Relaxed structures from a DFT study of these cases:
- bulk wurtzite Al0.67Sc0.33N; ordered alloy with zigzag chains of the rarer cation, stress-free
- bulk bcc Ta; stress-free
- a shorted capacitor of wurtzite Al0.67Sc0.33N (0001) between Ta(110) electrodes; 8 cation planes thick, ordered alloy with zigzag chains of the rarer cation, bcc Ta strained to fit the film, single domain

They can include metastable forms, forms that only their symmetry keeps from distorting, and reference structures, such as a clean host or a free molecule. Many lattices were held, and may come from another functional. Learned potentials proposed many of the starting structures, and made any amorphous part.

A periodic stack of film and electrode (48 Al, 72 N, 24 Sc and 50 Ta atoms), relaxed in r2SCAN+rVV10 with its third lattice vector free:
194
Lattice="5.6364 0 0 -2.8182 14.7152 0 -2.2926 6.7592 31.1673" pbc="T T T"
Al 0.109 6.652 0.048
Al 2.898 8.01 0.049
N 0.049 12.936 1.613
N 2.904 11.652 1.658
N 2.841 1.737 1.795
N 0.023 3.098 1.827
N 0.149 6.733 1.912
N 2.97 7.955 1.913
N 2.622 14.733 1.992
N 2.654 4.853 2.125
N -0.175 9.849 2.11
Sc 1.965 9.798 2.194
Sc -0.878 4.945 2.341
Al 1.814 13.034 2.322
Sc -0.935 14.665 2.328
Al 4.617 1.673 2.446
Al -0.991 11.543 2.372
Al 1.807 3.184 2.459
Al 1.898 6.564 2.519
Al -0.918 8.14 2.504
N -1.089 11.662 4.237
N 1.719 12.916 4.21
N 4.547 1.775 4.312
N 1.732 3.08 4.32
N 1.808 6.668 4.38
N -1.004 8.043 4.368
N 2.032 9.811 4.446
N -0.8 4.908 4.512
N -0.844 14.71 4.465
Sc -0.061 9.863 4.727
Sc 2.739 4.866 4.813
Sc -2.939 14.692 4.79
Al 2.775 1.658 4.926
Al -0.034 3.212 4.927
Al 0.017 6.587 4.944
Al 2.835 8.147 4.915
Al 2.789 11.499 4.863
Al -0.03 13.044 4.893
N 2.877 11.618 6.747
N 2.856 1.76 6.798
N 0.043 3.111 6.802
N 0.07 6.685 6.817
N 2.887 8.042 6.796
N 0.06 12.939 6.764
N -0.164 9.835 6.928
N -3.011 14.712 6.941
N 2.646 4.886 6.987
Sc -0.902 4.908 7.304
Sc 1.916 9.825 7.267
Sc -0.932 14.7 7.306
Al 4.639 1.664 7.392
Al 1.824 3.212 7.398
Al 1.856 6.586 7.381
Al -0.962 8.156 7.365
Al -0.983 11.493 7.367
Al 1.831 13.039 7.385
N 1.745 3.11 9.276
N 1.786 6.686 9.265
N -1.031 8.054 9.252
N -1.057 11.599 9.252
N 1.758 12.941 9.268
N 1.744 16.479 9.274
N 2.005 9.82 9.431
N -0.825 4.91 9.466
N -0.85 14.704 9.455
Sc 2.718 4.895 9.776
Al -0.001 6.6 9.846
Al 2.822 8.143 9.844
Sc -0.073 9.827 9.78
Sc -2.924 14.713 9.829
Al -0.036 3.217 9.867
Al 2.805 11.493 9.865
Al -0.024 13.037 9.874
Al -0.039 16.378 9.873
N 0.024 3.117 11.744
N 0.083 6.7 11.721
N 2.907 8.04 11.724
N 2.885 11.592 11.747
N 0.058 12.944 11.755
N 0.024 16.47 11.751
N -0.137 9.829 11.949
N 2.636 4.884 11.952
N -3.004 14.718 12.006
Sc -0.894 4.927 12.242
Al 1.8 3.199 12.345
Al 1.858 6.601 12.322
Al -0.951 8.138 12.329
Sc 1.952 9.804 12.292
Sc -0.911 14.701 12.328
Al -0.973 11.497 12.362
Al 1.831 13.015 12.374
Al 1.795 16.409 12.368
N 1.685 3.083 14.221
N 1.799 6.713 14.192
N -1.011 8.033 14.195
N -1.053 11.599 14.236
N 1.674 16.529 14.242
N 1.75 12.9 14.251
N -0.816 4.943 14.406
N 2.058 9.801 14.483
N -0.852 14.689 14.52
Sc 2.697 4.884 14.649
Sc -0.064 9.812 14.723
Sc -2.992 14.734 14.725
Al -0.081 3.241 14.834
Al 0.033 6.612 14.815
Al 2.878 8.101 14.838
Al 2.833 11.502 14.882
Al -0.011 13.002 14.879
Al -0.084 16.408 14.88
N 2.573 4.857 16.732
N 0.162 6.723 16.689
N 3.029 7.962 16.728
N -2.894 17.863 16.72
N -0.085 9.822 16.821
N -2.701 11.618 16.785
N 0.081 12.901 16.764
N -3.095 14.746 16.84
N -0.066 16.497 16.778
Sc -0.979 4.974 17.144
Sc 1.996 9.757 17.122
Sc -1.01 14.659 17.075
Al 1.939 6.528 17.308
Al 1.845 13.055 17.349
Al 1.729 16.387 17.332
Al -1.104 17.971 17.304
Al -0.82 8.158 17.369
Al -0.907 11.43 17.368
Ta -0.006 13.151 19.55
Ta -3.025 14.775 19.48
Ta 0.289 10.117 19.643
Ta -2.673 11.656 19.568
Ta -0.315 16.331 19.573
Ta -3.302 17.795 19.726
Ta 1.951 4.588 19.785
Ta -2.26 8.699 19.802
Ta 0.932 7.319 19.882
Ta -1.35 5.917 20.007
Ta 1.482 12.502 21.744
Ta -1.555 13.97 21.719
Ta -1.088 11.043 21.801
Ta 1.049 15.421 21.753
Ta 1.991 9.6 21.905
Ta -1.991 16.856 21.856
Ta 0.548 18.323 21.938
Ta -0.528 8.129 22.008
Ta 0.244 5.094 22.051
Ta 2.644 6.623 22.072
Ta -0.045 13.228 23.948
Ta -2.628 11.793 24.004
Ta -3.166 14.744 23.991
Ta 0.494 10.293 24.075
Ta -0.52 16.151 24.094
Ta -1.374 5.854 24.239
Ta 1.109 7.325 24.231
Ta -2.017 8.84 24.18
Ta -3.595 17.614 24.162
Ta -1.047 19.056 24.234
Ta -1.706 13.835 26.075
Ta 1.424 12.508 26.214
Ta 2.089 9.592 26.323
Ta -1.088 11.03 26.318
Ta 2.741 6.662 26.408
Ta -1.997 16.846 26.406
Ta 0.521 18.369 26.413
Ta -2.588 19.846 26.429
Ta -0.389 8.129 26.452
Ta 0.882 15.414 26.459
N -1.052 15.133 27.615
N -1.132 11.224 28.405
Ta -0.259 13.148 28.421
Ta -2.014 9.047 28.606
Ta 0.611 10.097 28.648
Ta -2.984 14.807 28.565
Ta -3.447 17.871 28.578
Ta -4.055 20.69 28.582
Ta 1.259 7.28 28.69
Ta -0.883 19.254 28.663
Ta -3.02 11.912 28.75
Ta -0.339 16.516 28.985
N 2.086 8.737 30.297
N -0.388 6.838 30.479
N -0.675 9.796 30.459
N -0.431 13.386 30.572
N -3.265 14.811 30.598
Al -2.372 19.818 30.841
N -3.072 11.789 30.893
Al 0.494 18.291 30.905
Sc 3.163 6.879 30.989
N -0.352 16.388 31.028
Al 0.375 8.439 31.116
Al -2.399 10.064 31.148
Sc 0.427 11.615 31.109
Sc -2.453 16.654 31.11
